Relaxed crystal structures

Mg2O (P-6m2), relaxed in r2SCAN:
{"group": "P-6m2", "cell": {"a": 3.027, "c": 10.165}, "sites": [["Mg", "1a", 0, 0, 0], ["Mg", "1b", 0, 0, 0.5], ["Mg", "2h", "1/3", "2/3", 0.2485], ["O", "2i", "2/3", "1/3", 0.1274]]}

Mg2O (P-3m1), relaxed in r2SCAN:
{"group": "P-3m1", "cell": {"a": 3.046, "c": 9.965}, "sites": [["Mg", "1a", 0, 0, 0], ["Mg", "1b", 0, 0, 0.5], ["Mg", "2d", "1/3", "2/3", 0.2447], ["O", "2d", "2/3", "1/3", 0.1203]]}

Mg2O (P-3m1), relaxed in r2SCAN:
{"group": "P-3m1", "cell": {"a": 3.02, "c": 132.027}, "sites": [["Mg", "1a", 0, 0, 0], ["Mg", "2d", "1/3", "2/3", 0.0183], ["Mg", "2d", "2/3", "1/3", 0.0366], ["Mg", "2c", 0, 0, 0.0549], ["Mg", "2d", "1/3", "2/3", 0.0732], ["Mg", "2d", "2/3", "1/3", 0.0914], ["Mg", "2c", 0, 0, 0.1097], ["Mg", "2d", "1/3", "2/3", 0.128], ["Mg", "2d", "2/3", "1/3", 0.1463], ["Mg", "2c", 0, 0, 0.1646], ["Mg", "2d", "1/3", "2/3", 0.1829], ["Mg", "2d", "2/3", "1/3", 0.2012], ["Mg", "2c", 0, 0, 0.2195], ["Mg", "2d", "1/3", "2/3", 0.238], ["Mg", "2c", 0, 0, 0.2576], ["Mg", "2d", "1/3", "2/3", 0.2776], ["Mg", "2c", 0, 0, 0.2978], ["Mg", "2d", "1/3", "2/3", 0.3181], ["Mg", "2c", 0, 0, 0.3383], ["Mg", "2d", "1/3", "2/3", 0.3585], ["Mg", "2c", 0, 0, 0.3788], ["Mg", "2d", "1/3", "2/3", 0.399], ["Mg", "2c", 0, 0, 0.4192], ["Mg", "2d", "1/3", "2/3", 0.4394], ["Mg", "2c", 0, 0, 0.4596], ["Mg", "2d", "1/3", "2/3", 0.4798], ["Mg", "1b", 0, 0, 0.5], ["O", "2d", "2/3", "1/3", 0.0091], ["O", "2c", 0, 0, 0.0274], ["O", "2d", "1/3", "2/3", 0.0457], ["O", "2d", "2/3", "1/3", 0.064], ["O", "2c", 0, 0, 0.0823], ["O", "2d", "1/3", "2/3", 0.1006], ["O", "2d", "2/3", "1/3", 0.1189], ["O", "2c", 0, 0, 0.1372], ["O", "2d", "1/3", "2/3", 0.1555], ["O", "2d", "2/3", "1/3", 0.1737], ["O", "2c", 0, 0, 0.192], ["O", "2d", "1/3", "2/3", 0.2103], ["O", "2d", "2/3", "1/3", 0.2286]]}

Mg2O (P4/nmm), relaxed in r2SCAN:
{"group": "P4/nmm", "origin": 2, "cell": {"a": 3.01, "c": 116.047}, "sites": [["Mg", "2c", 0.25, 0.25, 0.009], ["Mg", "2c", 0.25, 0.25, 0.973], ["Mg", "2c", 0.25, 0.25, 0.045], ["Mg", "2c", 0.25, 0.25, 0.937], ["Mg", "2c", 0.25, 0.25, 0.0809], ["Mg", "2c", 0.25, 0.25, 0.9011], ["Mg", "2c", 0.25, 0.25, 0.1169], ["Mg", "2c", 0.25, 0.25, 0.8651], ["Mg", "2c", 0.25, 0.25, 0.1529], ["Mg", "2c", 0.25, 0.25, 0.8291], ["Mg", "2c", 0.25, 0.25, 0.1889], ["Mg", "2c", 0.25, 0.25, 0.7932], ["Mg", "2c", 0.25, 0.25, 0.2249], ["Mg", "2c", 0.25, 0.25, 0.7553], ["Mg", "2c", 0.25, 0.25, 0.2649], ["Mg", "2c", 0.25, 0.25, 0.7145], ["Mg", "2c", 0.25, 0.25, 0.306], ["Mg", "2c", 0.25, 0.25, 0.6734], ["Mg", "2c", 0.25, 0.25, 0.3469], ["Mg", "2c", 0.25, 0.25, 0.6326], ["Mg", "2c", 0.25, 0.25, 0.3878], ["Mg", "2c", 0.25, 0.25, 0.5918], ["Mg", "2c", 0.25, 0.25, 0.4286], ["Mg", "2c", 0.25, 0.25, 0.551], ["Mg", "2c", 0.25, 0.25, 0.4694], ["Mg", "2c", 0.25, 0.25, 0.5102], ["O", "2c", 0.25, 0.25, 0.991], ["O", "2c", 0.25, 0.25, 0.027], ["O", "2c", 0.25, 0.25, 0.955], ["O", "2c", 0.25, 0.25, 0.063], ["O", "2c", 0.25, 0.25, 0.9191], ["O", "2c", 0.25, 0.25, 0.0989], ["O", "2c", 0.25, 0.25, 0.8831], ["O", "2c", 0.25, 0.25, 0.1349], ["O", "2c", 0.25, 0.25, 0.8471], ["O", "2c", 0.25, 0.25, 0.1709], ["O", "2c", 0.25, 0.25, 0.8111], ["O", "2c", 0.25, 0.25, 0.2069], ["O", "2c", 0.25, 0.25, 0.7751]]}

Mg2O (P-3m1), relaxed in r2SCAN:
{"group": "P-3m1", "cell": {"a": 3.055, "c": 4.989}, "sites": [["Mg", "2d", "1/3", "2/3", 0.246], ["O", "1a", 0, 0, 0]]}

Mg2O (Fd-3m), relaxed in r2SCAN:
{"group": "Fd-3m", "origin": 2, "cell": {"a": 8.627}, "sites": [["Mg", "32e", 0.2482, 0.2482, 0.2482], ["O", "16c", 0, 0, 0]]}

Mg2O (Fm-3m), relaxed in r2SCAN:
{"group": "Fm-3m", "cell": {"a": 5.542}, "sites": [["Mg", "8c", 0.25, 0.25, 0.25], ["O", "4a", 0, 0, 0]]}

Mg2O (R-3m), relaxed in r2SCAN:
{"group": "R-3m", "cell": {"a": 3.041, "c": 29.979}, "sites": [["Mg", "3a", 0, 0, 0], ["Mg", "3b", 0, 0, 0.5], ["Mg", "6c", 0, 0, 0.2518], ["O", "6c", 0, 0, 0.3734]]}

Mg2O (P4/nmm), relaxed in r2SCAN:
{"group": "P4/nmm", "origin": 2, "cell": {"a": 3.011, "c": 17.819}, "sites": [["Mg", "2c", 0.25, 0.25, 0.0585], ["Mg", "2c", 0.25, 0.25, 0.824], ["Mg", "2c", 0.25, 0.25, 0.3046], ["Mg", "2c", 0.25, 0.25, 0.5661], ["O", "2c", 0.25, 0.25, 0.9414], ["O", "2c", 0.25, 0.25, 0.1763]]}

Mg2O (P21/m), relaxed in r2SCAN:
{"group": "P2_1/m", "cell": {"a": 5.174, "b": 3.026, "c": 41.549, "beta": 90.19}, "sites": [["Mg", "2e", 0.0773, 0.25, 0.3836], ["Mg", "2e", 0.0864, 0.25, 0.5582], ["Mg", "2e", 0.0947, 0.25, 0.7345], ["Mg", "2e", 0.2454, 0.25, 0.8756], ["Mg", "2e", 0.2504, 0.25, 0.0119], ["Mg", "2e", 0.2553, 0.25, 0.1455], ["Mg", "2e", 0.4032, 0.25, 0.2672], ["Mg", "2e", 0.4138, 0.25, 0.4418], ["Mg", "2e", 0.4226, 0.25, 0.6164], ["Mg", "2e", 0.7423, 0.25, 0.3254], ["Mg", "2e", 0.7474, 0.25, 0.9205], ["Mg", "2e", 0.7443, 0.25, 0.7919], ["Mg", "2e", 0.75, 0.25, 0.5], ["Mg", "2e", 0.7545, 0.25, 0.1959], ["Mg", "2e", 0.7519, 0.25, 0.0559], ["Mg", "2e", 0.7603, 0.25, 0.6746], ["O", "2e", 0.0712, 0.25, 0.2965], ["O", "2e", 0.0818, 0.25, 0.4709], ["O", "2e", 0.0909, 0.25, 0.6454], ["O", "2e", 0.4092, 0.25, 0.3544], ["O", "2e", 0.4182, 0.25, 0.5291], ["O", "2e", 0.4249, 0.25, 0.7038], ["O", "2e", 0.7454, 0.25, 0.4127], ["O", "2e", 0.7544, 0.25, 0.5873]]}
